Relaxed structures from a DFT study of B at the coincidence interface of Ir(111) with Ta-terminated WC-type TaN(0001)

They can include metastable forms and reference structures, such as a clean host or a free molecule. Learned potentials proposed many of the starting structures, and made any amorphous part.

A periodic cell (BIr96N39Ta52), relaxed in r2SCAN with the first 42 atoms held:
188
Lattice="10.8748 0 0 -5.4374 9.4178 0 -5.4374 3.1393 24.319" pbc="T T T"
N 0.795 2.905 20.418
N 3.692 3.577 20.423
N -1.303 5.081 20.423
N 1.629 5.771 20.401
N -6.347 6.482 20.418
N -0.437 7.926 20.418
N 2.497 8.655 20.423
N -4.267 4.31 20.462
N -3.405 7.219 20.454
N -5.475 9.406 20.454
N -2.546 10.105 20.454
N 0.405 10.814 20.462
N -7.564 11.607 20.462
Ta 5.283 3.018 21.908
Ta -2.583 3.983 21.908
Ta 0.355 4.648 21.879
Ta 3.238 5.229 21.879
Ta -4.751 5.972 21.906
Ta -1.693 6.804 21.905
Ta 1.294 7.435 21.879
Ta -6.691 8.131 21.905
Ta -3.809 8.91 21.89
Ta -0.793 9.563 21.906
Ta -8.689 10.312 21.908
Ta -5.882 11.196 21.906
Ta -3.043 11.796 21.905
Ir 1.629 5.771 24.042
Ir 0.355 3.316 24.122
Ir 3.125 3.526 24.098
Ir -1.063 5.597 24.098
Ir -6.483 5.896 24.122
Ir -5.123 8.137 24.125
Ir 0.139 8.101 24.122
Ir -8.05 8.189 24.098
Ir -2.482 8.158 24.125
Ir -3.821 10.435 24.125
Ir -3.694 5.772 24.177
Ir -6.584 10.38 24.177
Ir -1.148 10.579 24.177
Ir -2.432 3.304 24.312
Ir -5.079 3.487 24.312
Ir -9.352 10.521 24.312
Ir 3.029 1.81 2.124
Ir 5.733 1.83 2.081
Ir 0.286 1.904 2.128
Ir 8.43 1.884 2.086
Ir -1.12 4.223 2.092
Ir 1.652 4.204 2.082
Ir 4.348 4.17 2.086
Ir 7.033 4.193 2.082
Ir -2.504 6.545 2.123
Ir 0.257 6.542 2.082
Ir 5.652 6.546 2.129
Ir 2.978 6.579 2.08
Ir -1.051 8.873 2.13
Ir 1.657 8.932 2.091
Ir 4.363 8.969 2.122
Ir -3.809 8.914 2.195
Ir -1.089 1.092 4.31
Ir 1.635 1.083 4.338
Ir 4.367 1.055 4.316
Ir 7.076 1.064 4.3
Ir -2.452 3.439 4.297
Ir 2.984 3.425 4.312
Ir 5.696 3.417 4.3
Ir 0.273 3.45 4.303
Ir -3.828 5.768 4.315
Ir -1.086 5.781 4.311
Ir 1.629 5.778 4.298
Ir 4.32 5.765 4.306
Ir -5.181 8.12 4.338
Ir -2.436 8.122 4.341
Ir 0.29 8.116 4.312
Ir 2.987 8.125 4.306
Ir -1.098 2.636 6.507
Ir 7.061 2.645 6.485
Ir 1.624 2.655 6.526
Ir 4.335 2.661 6.507
Ir -2.425 5.005 6.51
Ir 0.28 5.002 6.547
Ir 2.98 5.001 6.55
Ir 5.708 4.995 6.513
Ir -3.805 7.339 6.52
Ir 4.344 7.323 6.526
Ir -1.067 7.351 6.535
Ir -5.179 9.697 6.497
Ir -2.445 9.721 6.522
Ir 0.265 9.708 6.516
Ir 2.976 9.689 6.497
Ir 1.625 7.34 6.55
Ir 8.383 1.83 8.673
Ir 0.26 1.918 8.691
Ir 2.993 1.885 8.72
Ir 5.674 1.896 8.693
Ir -1.069 4.196 8.735
Ir 7.111 4.231 8.685
Ir 4.355 4.252 8.747
Ir 5.744 6.546 8.742
Ir -2.423 6.58 8.732
Ir -3.738 8.878 8.68
Ir 1.578 8.916 8.748
Ir 4.247 8.852 8.675
Ir 1.642 4.21 8.791
Ir 0.264 6.557 8.784
Ir 2.979 6.563 8.792
Ir -1.102 8.955 8.757
B -5.206 9.675 9.898
Ir -2.424 3.356 10.846
Ir 5.774 3.51 10.881
Ir 1.533 10.518 10.883
Ir -3.698 5.763 11.003
Ir -1.099 10.586 10.985
Ir 0.329 3.375 11.065
Ir 3.085 3.51 11.109
Ir -1.043 5.648 11.086
Ir 4.367 5.87 11.068
Ir 0.202 8.107 11.051
Ir 2.832 8.142 11.103
Ir -2.407 8.15 11.072
Ir -6.71 10.437 11.112
Ir -3.73 10.504 11.135
Ir 1.636 5.763 11.197
Ir -5.106 8.065 11.183
Ta -0.427 1.764 13.326
Ta 2.402 2.393 13.345
Ta 5.301 3.01 13.293
Ta -2.588 3.946 13.282
Ta 0.346 4.648 13.336
Ta 3.244 5.216 13.337
Ta -4.741 5.93 13.304
Ta -1.704 6.79 13.304
Ta 1.286 7.434 13.334
Ta 4.17 8.116 13.316
Ta -3.784 8.918 13.322
Ta -0.798 9.573 13.291
Ta 2.163 10.3 13.314
N -2.121 2.171 14.749
N -3.406 7.212 14.746
N 0.796 2.908 14.807
N 3.699 3.573 14.794
N -4.261 4.301 14.753
N -1.308 5.07 14.781
N 1.628 5.766 14.807
N 4.531 6.472 14.79
N -0.444 7.921 14.784
N 2.49 8.646 14.792
N -5.471 9.399 14.752
N -2.545 10.104 14.761
N 0.397 10.803 14.754
Ta 2.47 2.38 16.188
Ta 5.394 3.097 16.171
Ta -2.563 3.839 16.166
Ta 0.368 4.567 16.188
Ta 3.3 5.277 16.188
Ta -4.656 6.002 16.172
Ta -1.726 6.733 16.172
Ta 1.216 7.456 16.186
Ta -6.73 8.185 16.178
Ta -3.809 8.905 16.173
Ta -0.871 9.621 16.172
Ta 2.058 10.357 16.173
Ta -5.897 11.091 16.18
N 0.793 2.871 17.61
N 3.726 3.58 17.609
N -4.234 4.313 17.605
N -1.315 5.047 17.604
N 1.629 5.768 17.606
N -6.317 6.492 17.606
N -3.399 7.214 17.604
N -0.465 7.94 17.604
N 2.476 8.674 17.607
N -5.479 9.396 17.607
N -2.547 10.106 17.608
N 0.382 10.833 17.606
N -7.574 11.573 17.607
Ta 5.392 3.1 19.043
Ta -2.564 3.845 19.041
Ta 0.369 4.569 19.027
Ta 3.299 5.279 19.027
Ta -4.657 6.006 19.038
Ta -1.726 6.737 19.034
Ta 1.218 7.46 19.026
Ta -6.731 8.189 19.036
Ta -3.809 8.908 19.039
Ta -0.871 9.624 19.038
Ta -8.816 10.362 19.043
Ta -5.898 11.095 19.04
Ta -2.97 11.799 19.038

A periodic cell (BIr96N39Ta52), relaxed in r2SCAN with the first 42 atoms held:
188
Lattice="10.8748 0 0 -5.4374 9.4178 0 -5.4374 3.1393 24.319" pbc="T T T"
N 0.795 2.905 20.418
N 3.692 3.577 20.423
N -1.303 5.081 20.423
N 1.629 5.771 20.401
N -6.347 6.482 20.418
N -0.437 7.926 20.418
N 2.497 8.655 20.423
N -4.267 4.31 20.462
N -3.405 7.219 20.454
N -5.475 9.406 20.454
N -2.546 10.105 20.454
N 0.405 10.814 20.462
N -7.564 11.607 20.462
Ta 5.283 3.018 21.908
Ta -2.583 3.983 21.908
Ta 0.355 4.648 21.879
Ta 3.238 5.229 21.879
Ta -4.751 5.972 21.906
Ta -1.693 6.804 21.905
Ta 1.294 7.435 21.879
Ta -6.691 8.131 21.905
Ta -3.809 8.91 21.89
Ta -0.793 9.563 21.906
Ta -8.689 10.312 21.908
Ta -5.882 11.196 21.906
Ta -3.043 11.796 21.905
Ir 1.629 5.771 24.042
Ir 0.355 3.316 24.122
Ir 3.125 3.526 24.098
Ir -1.063 5.597 24.098
Ir -6.483 5.896 24.122
Ir -5.123 8.137 24.125
Ir 0.139 8.101 24.122
Ir -8.05 8.189 24.098
Ir -2.482 8.158 24.125
Ir -3.821 10.435 24.125
Ir -3.694 5.772 24.177
Ir -6.584 10.38 24.177
Ir -1.148 10.579 24.177
Ir -2.432 3.304 24.312
Ir -5.079 3.487 24.312
Ir -9.352 10.521 24.312
Ir 3.028 1.806 2.126
Ir 5.732 1.825 2.089
Ir 0.287 1.9 2.132
Ir 8.431 1.88 2.09
Ir -1.119 4.219 2.095
Ir 1.651 4.2 2.083
Ir 4.347 4.169 2.093
Ir 7.037 4.19 2.091
Ir -2.503 6.542 2.127
Ir 0.257 6.538 2.084
Ir 5.653 6.543 2.127
Ir 2.979 6.576 2.078
Ir -1.052 8.87 2.132
Ir 1.658 8.927 2.093
Ir 4.365 8.963 2.124
Ir -3.806 8.91 2.197
Ir 4.363 1.049 4.323
Ir -1.084 1.079 4.319
Ir 1.631 1.075 4.349
Ir 7.079 1.054 4.303
Ir -2.451 3.427 4.301
Ir 0.274 3.439 4.311
Ir 2.984 3.419 4.316
Ir 5.694 3.408 4.302
Ir -3.825 5.764 4.32
Ir -1.082 5.776 4.315
Ir 1.63 5.772 4.295
Ir 4.327 5.766 4.303
Ir -5.179 8.12 4.346
Ir 0.29 8.112 4.313
Ir 2.989 8.118 4.308
Ir -2.436 8.12 4.352
Ir -1.092 2.617 6.512
Ir 7.06 2.631 6.49
Ir 1.616 2.65 6.543
Ir 4.327 2.653 6.518
Ir -2.425 4.994 6.505
Ir 0.283 4.991 6.546
Ir 2.987 5.001 6.542
Ir 5.699 4.996 6.501
Ir -3.801 7.338 6.533
Ir -1.069 7.345 6.547
Ir 4.338 7.328 6.539
Ir -5.174 9.687 6.536
Ir -2.451 9.705 6.54
Ir 0.263 9.699 6.522
Ir 2.977 9.666 6.512
Ir 1.624 7.333 6.557
Ir 8.41 1.794 8.672
Ir 2.965 1.861 8.732
Ir 5.665 1.881 8.686
Ir -1.075 4.173 8.688
Ir 4.356 4.245 8.742
Ir 7.088 4.245 8.65
Ir -2.424 6.572 8.741
Ir -3.809 8.905 8.731
Ir 1.584 8.898 8.743
Ir 4.345 8.897 8.745
Ir 0.257 1.816 8.758
Ir 1.65 4.216 8.759
Ir 0.257 6.54 8.797
Ir 2.986 6.573 8.784
Ir 5.74 6.569 8.753
Ir -1.111 8.945 8.765
Ir -2.537 3.306 10.765
Ir 5.778 3.492 10.858
Ir 1.519 10.484 10.874
Ir 0.64 3.279 11.005
Ir -3.704 5.739 10.984
Ir -5.111 8.111 11.048
Ir -2.427 8.134 11.04
Ir -6.612 10.433 11.046
Ir -3.807 10.379 11.022
Ir -1.125 10.608 11.012
Ir -1.01 5.563 11.089
Ir 4.389 5.911 11.072
Ir 0.184 8.069 11.068
Ir 2.853 8.175 11.086
Ir 3.221 3.595 11.2
Ir 1.687 5.784 11.209
B -1.012 3.564 12.01
Ta 2.398 2.362 13.297
Ta 5.266 3.017 13.289
Ta -2.719 4.009 13.314
Ta -4.742 6.013 13.293
Ta -1.688 6.816 13.285
Ta 1.312 7.452 13.33
Ta -6.676 8.13 13.296
Ta -3.784 8.901 13.288
Ta -0.789 9.57 13.287
Ta 2.182 10.306 13.291
Ta -5.841 11.1 13.344
Ta 0.4 4.681 13.357
Ta 3.272 5.234 13.351
N -2.123 2.165 14.747
N -3.397 7.223 14.742
N -2.539 10.101 14.743
N 0.395 10.811 14.743
N 0.801 2.901 14.79
N 3.697 3.574 14.786
N -4.289 4.319 14.774
N -1.316 5.076 14.763
N 1.638 5.777 14.812
N 4.534 6.487 14.801
N -0.436 7.925 14.779
N 2.501 8.661 14.784
N -5.47 9.403 14.753
Ta 2.468 2.381 16.172
Ta 5.387 3.1 16.17
Ta -2.566 3.843 16.167
Ta 0.368 4.568 16.186
Ta 3.301 5.281 16.192
Ta -4.658 6.01 16.174
Ta -1.723 6.734 16.164
Ta 1.219 7.463 16.184
Ta -6.73 8.189 16.175
Ta -3.803 8.908 16.162
Ta -0.869 9.624 16.165
Ta 2.058 10.363 16.165
Ta -5.897 11.095 16.181
N 0.793 2.873 17.605
N 3.723 3.581 17.605
N -4.236 4.316 17.606
N -1.314 5.048 17.599
N 1.628 5.771 17.606
N -6.317 6.497 17.607
N -3.396 7.218 17.6
N -0.464 7.942 17.6
N 2.477 8.679 17.603
N -5.476 9.399 17.604
N -2.548 10.11 17.6
N 0.382 10.835 17.603
N -7.573 11.576 17.602
Ta 5.391 3.101 19.042
Ta -2.565 3.847 19.04
Ta 0.369 4.57 19.025
Ta 3.298 5.28 19.027
Ta -4.657 6.008 19.038
Ta -1.725 6.739 19.031
Ta 1.218 7.462 19.025
Ta -6.73 8.192 19.035
Ta -3.808 8.91 19.036
Ta -0.871 9.625 19.035
Ta -8.817 10.364 19.04
Ta -5.898 11.096 19.038
Ta -2.97 11.8 19.034

A periodic cell (BIr95N39Ta52), relaxed in r2SCAN with the first 42 atoms held:
187
Lattice="10.8748 0 0 -5.4374 9.4178 0 -5.4374 3.1393 24.319" pbc="T T T"
N 0.795 2.905 20.418
N 3.692 3.577 20.423
N -1.303 5.081 20.423
N 1.629 5.771 20.401
N -6.347 6.482 20.418
N -0.437 7.926 20.418
N 2.497 8.655 20.423
N -4.267 4.31 20.462
N -3.405 7.219 20.454
N -5.475 9.406 20.454
N -2.546 10.105 20.454
N 0.405 10.814 20.462
N -7.564 11.607 20.462
Ta 5.283 3.018 21.908
Ta -2.583 3.983 21.908
Ta 0.355 4.648 21.879
Ta 3.238 5.229 21.879
Ta -4.751 5.972 21.906
Ta -1.693 6.804 21.905
Ta 1.294 7.435 21.879
Ta -6.691 8.131 21.905
Ta -3.809 8.91 21.89
Ta -0.793 9.563 21.906
Ta -8.689 10.312 21.908
Ta -5.882 11.196 21.906
Ta -3.043 11.796 21.905
Ir 1.629 5.771 24.042
Ir 0.355 3.316 24.122
Ir 3.125 3.526 24.098
Ir -1.063 5.597 24.098
Ir -6.483 5.896 24.122
Ir -5.123 8.137 24.125
Ir 0.139 8.101 24.122
Ir -8.05 8.189 24.098
Ir -2.482 8.158 24.125
Ir -3.821 10.435 24.125
Ir -3.694 5.772 24.177
Ir -6.584 10.38 24.177
Ir -1.148 10.579 24.177
Ir -2.432 3.304 24.312
Ir -5.079 3.487 24.312
Ir -9.352 10.521 24.312
Ir 3.037 1.805 2.136
Ir 5.745 1.821 2.098
Ir 0.298 1.895 2.146
Ir 8.446 1.874 2.099
Ir -1.103 4.21 2.109
Ir 1.664 4.196 2.096
Ir 4.359 4.164 2.108
Ir 7.052 4.184 2.099
Ir -2.49 6.536 2.132
Ir 0.266 6.532 2.094
Ir 5.665 6.538 2.142
Ir 2.988 6.569 2.096
Ir -1.041 8.866 2.135
Ir 1.668 8.923 2.102
Ir 4.374 8.959 2.133
Ir -3.797 8.906 2.204
Ir 4.383 1.045 4.335
Ir -1.067 1.066 4.338
Ir 7.096 1.051 4.313
Ir -2.429 3.416 4.317
Ir 0.293 3.419 4.347
Ir 3.004 3.408 4.336
Ir 5.72 3.403 4.308
Ir -3.809 5.759 4.334
Ir -1.069 5.771 4.335
Ir 1.641 5.769 4.327
Ir 4.34 5.755 4.327
Ir 0.304 8.11 4.321
Ir 3.004 8.115 4.33
Ir 1.651 1.062 4.363
Ir -5.163 8.112 4.364
Ir -2.422 8.112 4.356
Ir 4.369 2.644 6.538
Ir 7.103 2.624 6.509
Ir -2.397 4.972 6.527
Ir 5.736 4.982 6.532
Ir -3.773 7.327 6.548
Ir 2.995 9.656 6.542
Ir -1.059 2.6 6.551
Ir 1.652 2.629 6.575
Ir 0.301 4.962 6.567
Ir 3.002 4.986 6.567
Ir -1.043 7.328 6.551
Ir 1.639 7.326 6.581
Ir 4.356 7.316 6.566
Ir -5.15 9.676 6.562
Ir -2.413 9.696 6.552
Ir 0.292 9.701 6.55
Ir 3.047 1.837 8.738
Ir 8.466 1.777 8.716
Ir 5.741 1.897 8.727
Ir -3.712 4.193 8.709
Ir 4.387 4.239 8.74
Ir -2.392 6.551 8.732
Ir -3.758 8.9 8.745
Ir 0.326 1.778 8.831
Ir -1.033 4.127 8.77
Ir 1.678 4.173 8.81
Ir 0.286 6.504 8.792
Ir 2.996 6.573 8.809
Ir 5.774 6.558 8.772
Ir -1.069 8.922 8.783
Ir 1.583 8.927 8.799
Ir 4.37 8.884 8.774
Ir -2.444 3.233 10.903
Ir 5.778 3.63 10.861
Ir -3.674 5.753 11.002
Ir 0.124 7.907 11.04
Ir -2.434 8.076 10.998
Ir -5.103 8.153 11.043
Ir -6.695 10.343 11.021
Ir 0.394 3.277 11.11
Ir 3.147 3.521 11.056
Ir -1.061 5.5 11.135
Ir 4.342 5.937 11.093
Ir 2.785 8.163 11.078
Ir -3.528 10.465 11.066
Ir 1.607 5.754 11.198
Ir 0.474 10.466 11.231
B 3.933 1.693 11.614
Ta 2.119 10.372 13.199
Ta -0.476 1.766 13.271
Ta 2.327 2.408 13.33
Ta 5.295 3.005 13.299
Ta -2.589 3.967 13.288
Ta 0.328 4.654 13.338
Ta 3.226 5.222 13.327
Ta -4.765 5.959 13.276
Ta -1.721 6.809 13.284
Ta 1.301 7.458 13.314
Ta 4.174 8.144 13.27
Ta -3.838 8.902 13.279
Ta -0.871 9.536 13.265
N -2.149 2.192 14.719
N -4.29 4.311 14.733
N -3.427 7.224 14.723
N 2.483 8.695 14.735
N -5.496 9.409 14.727
N -2.58 10.115 14.739
N 0.369 10.814 14.724
N 0.762 2.908 14.792
N 3.677 3.569 14.771
N -1.325 5.084 14.78
N 1.613 5.784 14.793
N 4.513 6.487 14.768
N -0.464 7.949 14.765
Ta -6.748 8.2 16.15
Ta -3.827 8.916 16.149
Ta 2.042 10.371 16.131
Ta 2.448 2.388 16.173
Ta 5.374 3.106 16.159
Ta -2.58 3.85 16.156
Ta 0.353 4.58 16.181
Ta 3.284 5.288 16.174
Ta -4.675 6.012 16.156
Ta -1.742 6.745 16.16
Ta 1.203 7.476 16.165
Ta -0.893 9.633 16.151
Ta -5.918 11.101 16.156
N 0.778 2.876 17.6
N 3.713 3.587 17.599
N -4.247 4.32 17.596
N -1.326 5.056 17.597
N 1.619 5.779 17.596
N -6.329 6.502 17.592
N -3.411 7.222 17.591
N -0.474 7.949 17.592
N 2.464 8.686 17.585
N -5.492 9.404 17.59
N -2.561 10.112 17.594
N 0.372 10.838 17.589
N -7.587 11.578 17.59
Ta 5.386 3.104 19.035
Ta -2.571 3.848 19.035
Ta 0.363 4.572 19.022
Ta 3.293 5.284 19.02
Ta -4.663 6.01 19.03
Ta -1.731 6.741 19.028
Ta 1.213 7.465 19.017
Ta -6.737 8.194 19.024
Ta -3.815 8.912 19.03
Ta -0.877 9.628 19.029
Ta 2.051 10.366 19.029
Ta -5.905 11.098 19.03
Ta -2.977 11.802 19.031

A periodic cell (Ir96N39Ta52), relaxed in r2SCAN with the first 42 atoms held:
187
Lattice="10.8748 0 0 -5.4374 9.4178 0 -5.4374 3.1393 24.319" pbc="T T T"
N 0.795 2.905 20.418
N 3.692 3.577 20.423
N -1.303 5.081 20.423
N 1.629 5.771 20.401
N -6.347 6.482 20.418
N -0.437 7.926 20.418
N 2.497 8.655 20.423
N -4.267 4.31 20.462
N -3.405 7.219 20.454
N -5.475 9.406 20.454
N -2.546 10.105 20.454
N 0.405 10.814 20.462
N -7.564 11.607 20.462
Ta 5.283 3.018 21.908
Ta -2.583 3.983 21.908
Ta 0.355 4.648 21.879
Ta 3.238 5.229 21.879
Ta -4.751 5.972 21.906
Ta -1.693 6.804 21.905
Ta 1.294 7.435 21.879
Ta -6.691 8.131 21.905
Ta -3.809 8.91 21.89
Ta -0.793 9.563 21.906
Ta -8.689 10.312 21.908
Ta -5.882 11.196 21.906
Ta -3.043 11.796 21.905
Ir 1.629 5.771 24.042
Ir 0.355 3.316 24.122
Ir 3.125 3.526 24.098
Ir -1.063 5.597 24.098
Ir -6.483 5.896 24.122
Ir -5.123 8.137 24.125
Ir 0.139 8.101 24.122
Ir -8.05 8.189 24.098
Ir -2.482 8.158 24.125
Ir -3.821 10.435 24.125
Ir -3.694 5.772 24.177
Ir -6.584 10.38 24.177
Ir -1.148 10.579 24.177
Ir -2.432 3.304 24.312
Ir -5.079 3.487 24.312
Ir -9.352 10.521 24.312
Ir 3.027 1.806 2.13
Ir 5.732 1.825 2.095
Ir 0.285 1.899 2.136
Ir 8.431 1.879 2.095
Ir -1.119 4.218 2.101
Ir 1.651 4.2 2.088
Ir 4.347 4.167 2.1
Ir 7.036 4.19 2.096
Ir -2.504 6.542 2.13
Ir 0.257 6.538 2.088
Ir 5.654 6.543 2.137
Ir 2.979 6.575 2.088
Ir -1.053 8.87 2.137
Ir 1.658 8.927 2.1
Ir 4.364 8.964 2.13
Ir -3.808 8.91 2.201
Ir 4.362 1.048 4.329
Ir -1.085 1.081 4.329
Ir 7.079 1.056 4.312
Ir -2.451 3.429 4.312
Ir 0.273 3.44 4.32
Ir 2.983 3.418 4.323
Ir 5.696 3.408 4.312
Ir -3.828 5.764 4.329
Ir -1.086 5.775 4.322
Ir 1.629 5.77 4.307
Ir 4.326 5.762 4.32
Ir 0.288 8.11 4.321
Ir 2.99 8.12 4.323
Ir 1.63 1.075 4.356
Ir -5.179 8.12 4.356
Ir -2.44 8.118 4.356
Ir -1.092 2.627 6.53
Ir 4.328 2.65 6.526
Ir 7.067 2.631 6.506
Ir -2.424 4.994 6.526
Ir 5.713 4.987 6.529
Ir -3.798 7.338 6.547
Ir -5.176 9.688 6.547
Ir -2.452 9.706 6.547
Ir 0.265 9.699 6.528
Ir 2.982 9.669 6.526
Ir 1.614 2.648 6.552
Ir 0.278 4.989 6.562
Ir 2.981 4.993 6.561
Ir -1.07 7.345 6.552
Ir 1.626 7.331 6.562
Ir 4.341 7.32 6.551
Ir 8.412 1.797 8.698
Ir 2.958 1.861 8.745
Ir 5.67 1.883 8.698
Ir 4.361 4.242 8.75
Ir 7.115 4.214 8.698
Ir -2.423 6.575 8.745
Ir -3.809 8.91 8.749
Ir 1.586 8.901 8.749
Ir 4.351 8.877 8.745
Ir 0.25 1.807 8.768
Ir -1.062 4.169 8.75
Ir 1.641 4.197 8.794
Ir 0.261 6.547 8.794
Ir 2.985 6.567 8.794
Ir 5.751 6.558 8.768
Ir -1.115 8.948 8.769
Ir -2.418 3.32 10.877
Ir 5.773 3.491 10.876
Ir 1.53 10.498 10.876
Ir -3.69 5.739 11.009
Ir -6.613 10.392 11.008
Ir -1.123 10.596 11.007
Ir 0.34 3.355 11.062
Ir 3.083 3.529 11.086
Ir -1.041 5.631 11.087
Ir 4.366 5.863 11.062
Ir -5.131 8.102 11.058
Ir 0.181 8.095 11.064
Ir -2.447 8.167 11.057
Ir 2.843 8.151 11.086
Ir -3.847 10.461 11.058
Ir 1.629 5.77 11.188
Ta -0.449 1.771 13.287
Ta 2.399 2.372 13.292
Ta 5.291 3.021 13.286
Ta -2.584 3.977 13.285
Ta 0.346 4.649 13.326
Ta 3.242 5.222 13.326
Ta -4.743 5.975 13.287
Ta -1.699 6.806 13.292
Ta 1.298 7.443 13.326
Ta 4.188 8.138 13.291
Ta -3.808 8.911 13.284
Ta -0.797 9.572 13.288
Ta 2.181 10.318 13.285
N -2.122 2.185 14.737
N -4.265 4.317 14.737
N -3.406 7.221 14.735
N -5.474 9.406 14.735
N -2.547 10.104 14.735
N 0.398 10.812 14.738
N 0.795 2.902 14.778
N 3.695 3.576 14.775
N -1.306 5.079 14.775
N 1.629 5.771 14.797
N 4.529 6.483 14.778
N -0.439 7.928 14.779
N 2.496 8.659 14.776
Ta 2.468 2.383 16.165
Ta 5.392 3.103 16.16
Ta -2.564 3.847 16.16
Ta 0.37 4.569 16.178
Ta 3.299 5.282 16.178
Ta -4.658 6.008 16.162
Ta -1.725 6.739 16.165
Ta 1.217 7.462 16.178
Ta -6.731 8.192 16.165
Ta -3.809 8.91 16.155
Ta -0.871 9.626 16.163
Ta 2.058 10.364 16.16
Ta -5.897 11.097 16.162
N 0.793 2.872 17.598
N 3.724 3.582 17.599
N -4.236 4.317 17.598
N -1.314 5.051 17.599
N 1.629 5.771 17.6
N -6.318 6.497 17.598
N -3.399 7.219 17.596
N -0.464 7.944 17.598
N 2.476 8.679 17.599
N -5.479 9.401 17.596
N -2.549 10.111 17.596
N 0.382 10.837 17.598
N -7.573 11.576 17.598
Ta 5.391 3.103 19.037
Ta -2.564 3.847 19.037
Ta 0.369 4.57 19.022
Ta 3.298 5.281 19.022
Ta -4.658 6.008 19.033
Ta -1.726 6.739 19.03
Ta 1.218 7.462 19.022
Ta -6.731 8.192 19.03
Ta -3.809 8.91 19.033
Ta -0.871 9.626 19.033
Ta -8.816 10.364 19.037
Ta -5.898 11.097 19.033
Ta -2.97 11.8 19.03
